Relaxed structures from a DFT study of CH3C(C)CH2 adsorbed on Ru(0001)

They can include metastable forms and reference structures, such as a clean host or a free molecule. Learned potentials proposed many of the starting structures, and made any amorphous part.

A slab (C4H5Ru64), relaxed in rev-vdW-DF2 with the first 32 atoms held:
73
Lattice="10.8425 0 0 -5.4212 9.3898 0 0 0 25" pbc="T T F"
Ru 0 1.565 6
Ru 2.711 1.565 6
Ru 5.421 1.565 6
Ru 8.132 1.565 6
Ru -1.355 3.912 6
Ru 1.355 3.912 6
Ru 4.066 3.912 6
Ru 6.777 3.912 6
Ru -2.711 6.26 6
Ru 0 6.26 6
Ru 2.711 6.26 6
Ru 5.421 6.26 6
Ru -4.066 8.607 6
Ru -1.355 8.607 6
Ru 1.355 8.607 6
Ru 4.066 8.607 6
Ru 1.355 0.783 8.138
Ru 4.066 0.783 8.138
Ru 6.777 0.783 8.138
Ru 9.487 0.783 8.138
Ru 0 3.13 8.138
Ru 2.711 3.13 8.138
Ru 5.421 3.13 8.138
Ru 8.132 3.13 8.138
Ru -1.355 5.477 8.138
Ru 1.355 5.477 8.138
Ru 4.066 5.477 8.138
Ru 6.777 5.477 8.138
Ru -2.711 7.825 8.138
Ru 0 7.825 8.138
Ru 2.711 7.825 8.138
Ru 5.421 7.825 8.138
Ru 8.145 1.558 10.246
Ru -0.002 1.558 10.271
Ru 2.721 1.561 10.268
Ru 5.434 1.555 10.28
Ru -1.35 3.908 10.272
Ru 1.372 3.907 10.274
Ru 4.06 3.911 10.271
Ru 6.782 3.917 10.255
Ru 2.721 6.242 10.273
Ru -2.706 6.253 10.267
Ru 0.003 6.254 10.269
Ru 5.431 6.251 10.273
Ru -4.06 8.607 10.267
Ru -1.345 8.607 10.269
Ru 1.365 8.604 10.266
Ru 4.067 8.611 10.277
Ru 1.333 0.783 12.334
Ru 4.082 0.768 12.336
Ru 2.713 3.115 12.329
Ru 0.041 3.153 12.324
Ru -1.335 5.49 12.328
Ru 1.35 5.468 12.329
Ru 4.062 5.485 12.328
Ru 6.78 5.511 12.336
Ru -2.706 7.828 12.323
Ru 0.004 7.828 12.335
Ru 2.715 7.773 12.327
Ru 5.418 7.831 12.33
Ru 6.697 0.706 12.387
Ru 9.56 0.734 12.416
Ru 5.408 3.147 12.36
Ru 8.136 3.201 12.423
C 8.111 1.449 13.602
H 5.875 2.91 14.307
C 6.885 3.434 14.271
C 8.031 2.566 14.501
H 6.856 4.373 14.838
H -0.823 2.416 15.321
C 9.048 2.87 15.563
H -1.662 3.955 15.685
H 8.704 2.458 16.527

A slab (C4H5Ru64), relaxed in rev-vdW-DF2 with the first 32 atoms held:
73
Lattice="10.8425 0 0 -5.4212 9.3898 0 0 0 25" pbc="T T F"
Ru 0 1.565 6
Ru 2.711 1.565 6
Ru 5.421 1.565 6
Ru 8.132 1.565 6
Ru -1.355 3.912 6
Ru 1.355 3.912 6
Ru 4.066 3.912 6
Ru 6.777 3.912 6
Ru -2.711 6.26 6
Ru 0 6.26 6
Ru 2.711 6.26 6
Ru 5.421 6.26 6
Ru -4.066 8.607 6
Ru -1.355 8.607 6
Ru 1.355 8.607 6
Ru 4.066 8.607 6
Ru 1.355 0.783 8.138
Ru 4.066 0.783 8.138
Ru 6.777 0.783 8.138
Ru 9.487 0.783 8.138
Ru 0 3.13 8.138
Ru 2.711 3.13 8.138
Ru 5.421 3.13 8.138
Ru 8.132 3.13 8.138
Ru -1.355 5.477 8.138
Ru 1.355 5.477 8.138
Ru 4.066 5.477 8.138
Ru 6.777 5.477 8.138
Ru -2.711 7.825 8.138
Ru 0 7.825 8.138
Ru 2.711 7.825 8.138
Ru 5.421 7.825 8.138
Ru -1.353 3.901 10.233
Ru 2.723 6.256 10.247
Ru -0.009 1.551 10.273
Ru 2.713 1.56 10.269
Ru 5.427 1.562 10.269
Ru 8.135 1.573 10.278
Ru 1.356 3.923 10.277
Ru 4.072 3.912 10.267
Ru 6.794 3.901 10.277
Ru -2.715 6.255 10.263
Ru 0.022 6.257 10.274
Ru 5.417 6.26 10.272
Ru -4.057 8.6 10.267
Ru -1.353 8.607 10.27
Ru 1.365 8.601 10.27
Ru 4.07 8.593 10.275
Ru 9.478 0.724 12.332
Ru 1.35 0.772 12.335
Ru 4.065 0.79 12.332
Ru 6.782 0.79 12.341
Ru 2.703 3.116 12.33
Ru 5.451 3.128 12.339
Ru -1.348 5.534 12.338
Ru 4.058 5.459 12.328
Ru 6.733 5.492 12.33
Ru -2.715 7.823 12.327
Ru 2.706 7.817 12.328
Ru 5.435 7.825 12.331
Ru 0 7.859 12.327
Ru 0.082 3.062 12.374
Ru 8.079 3.106 12.443
Ru 1.338 5.487 12.438
C -1.303 3.86 13.596
C -0.933 4.948 14.447
C 0.52 5.308 14.474
H 1.169 4.516 14.884
H 0.696 6.253 15.009
H -2.895 5.249 15.319
C -1.839 5.474 15.53
H -1.723 6.563 15.641
H -1.569 5.009 16.495

A slab (C4H5Ru64), relaxed in rev-vdW-DF2 with the first 32 atoms held:
73
Lattice="10.8425 0 0 -5.4212 9.3898 0 0 0 25" pbc="T T F"
Ru 0 1.565 6
Ru 2.711 1.565 6
Ru 5.421 1.565 6
Ru 8.132 1.565 6
Ru -1.355 3.912 6
Ru 1.355 3.912 6
Ru 4.066 3.912 6
Ru 6.777 3.912 6
Ru -2.711 6.26 6
Ru 0 6.26 6
Ru 2.711 6.26 6
Ru 5.421 6.26 6
Ru -4.066 8.607 6
Ru -1.355 8.607 6
Ru 1.355 8.607 6
Ru 4.066 8.607 6
Ru 1.355 0.783 8.138
Ru 4.066 0.783 8.138
Ru 6.777 0.783 8.138
Ru 9.487 0.783 8.138
Ru 0 3.13 8.138
Ru 2.711 3.13 8.138
Ru 5.421 3.13 8.138
Ru 8.132 3.13 8.138
Ru -1.355 5.477 8.138
Ru 1.355 5.477 8.138
Ru 4.066 5.477 8.138
Ru 6.777 5.477 8.138
Ru -2.711 7.825 8.138
Ru 0 7.825 8.138
Ru 2.711 7.825 8.138
Ru 5.421 7.825 8.138
Ru -1.345 3.922 10.236
Ru 1.348 8.588 10.229
Ru 0.006 1.567 10.268
Ru 2.718 1.56 10.272
Ru 5.437 1.556 10.266
Ru 8.133 1.565 10.276
Ru 1.362 3.905 10.28
Ru 4.055 3.912 10.252
Ru 6.792 3.91 10.27
Ru 5.427 6.247 10.269
Ru -2.706 6.254 10.28
Ru 0.003 6.258 10.273
Ru 2.722 6.258 10.271
Ru -4.061 8.605 10.263
Ru -1.346 8.601 10.28
Ru 4.067 8.602 10.266
Ru 1.339 0.774 12.327
Ru 9.523 0.763 12.328
Ru -0.024 3.127 12.326
Ru 2.673 3.135 12.333
Ru -1.361 5.467 12.33
Ru 1.352 5.489 12.33
Ru 4.058 5.501 12.324
Ru 6.781 5.521 12.339
Ru -2.722 7.826 12.329
Ru 0.006 7.821 12.326
Ru 2.698 7.841 12.323
Ru 5.421 7.82 12.328
Ru 4.044 0.77 12.375
Ru 6.838 0.77 12.399
Ru 8.144 3.109 12.43
Ru 5.357 3.153 12.43
C 6.823 2.281 13.718
H 4.43 1.079 14.337
C 4.458 2.216 14.271
C 5.773 2.794 14.539
H 3.611 2.655 14.815
H 6.855 4.467 15.359
C 5.961 3.865 15.576
H 5.084 4.529 15.623
H 6.088 3.401 16.568

A slab (C4H5Ru64), relaxed in rev-vdW-DF2 with the first 32 atoms held:
73
Lattice="10.8425 0 0 -5.4212 9.3898 0 0 0 25" pbc="T T F"
Ru 0 1.565 6
Ru 2.711 1.565 6
Ru 5.421 1.565 6
Ru 8.132 1.565 6
Ru -1.355 3.912 6
Ru 1.355 3.912 6
Ru 4.066 3.912 6
Ru 6.777 3.912 6
Ru -2.711 6.26 6
Ru 0 6.26 6
Ru 2.711 6.26 6
Ru 5.421 6.26 6
Ru -4.066 8.607 6
Ru -1.355 8.607 6
Ru 1.355 8.607 6
Ru 4.066 8.607 6
Ru 1.355 0.783 8.138
Ru 4.066 0.783 8.138
Ru 6.777 0.783 8.138
Ru 9.487 0.783 8.138
Ru 0 3.13 8.138
Ru 2.711 3.13 8.138
Ru 5.421 3.13 8.138
Ru 8.132 3.13 8.138
Ru -1.355 5.477 8.138
Ru 1.355 5.477 8.138
Ru 4.066 5.477 8.138
Ru 6.777 5.477 8.138
Ru -2.711 7.825 8.138
Ru 0 7.825 8.138
Ru 2.711 7.825 8.138
Ru 5.421 7.825 8.138
Ru 0.002 1.568 10.279
Ru 2.716 1.561 10.268
Ru 5.428 1.563 10.269
Ru 8.139 1.57 10.276
Ru -1.348 3.908 10.253
Ru 1.355 3.911 10.279
Ru 4.074 3.909 10.267
Ru 6.792 3.908 10.277
Ru -2.699 6.25 10.271
Ru 0.002 6.251 10.27
Ru 2.726 6.26 10.268
Ru 5.418 6.261 10.268
Ru -4.059 8.602 10.266
Ru -1.35 8.603 10.268
Ru 1.363 8.603 10.266
Ru 4.073 8.595 10.268
Ru 9.488 0.733 12.329
Ru 1.348 0.791 12.335
Ru 4.069 0.779 12.329
Ru 6.786 0.788 12.334
Ru 2.696 3.132 12.335
Ru 5.44 3.131 12.336
Ru 1.397 5.5 12.33
Ru 4.067 5.462 12.332
Ru 6.743 5.496 12.329
Ru -2.701 7.804 12.334
Ru -0.004 7.807 12.333
Ru 2.707 7.828 12.33
Ru 5.435 7.833 12.331
Ru 0.074 3.089 12.403
Ru 8.059 3.087 12.409
Ru -1.353 5.559 12.404
C -1.349 3.919 13.587
C -1.361 3.837 15.049
H 9.436 1.703 15.121
H -0.436 5.717 15.543
H -2.202 5.763 15.524
C -1.391 2.641 15.68
C -1.337 5.139 15.805
H -1.401 2.582 16.77
H -1.354 4.971 16.89
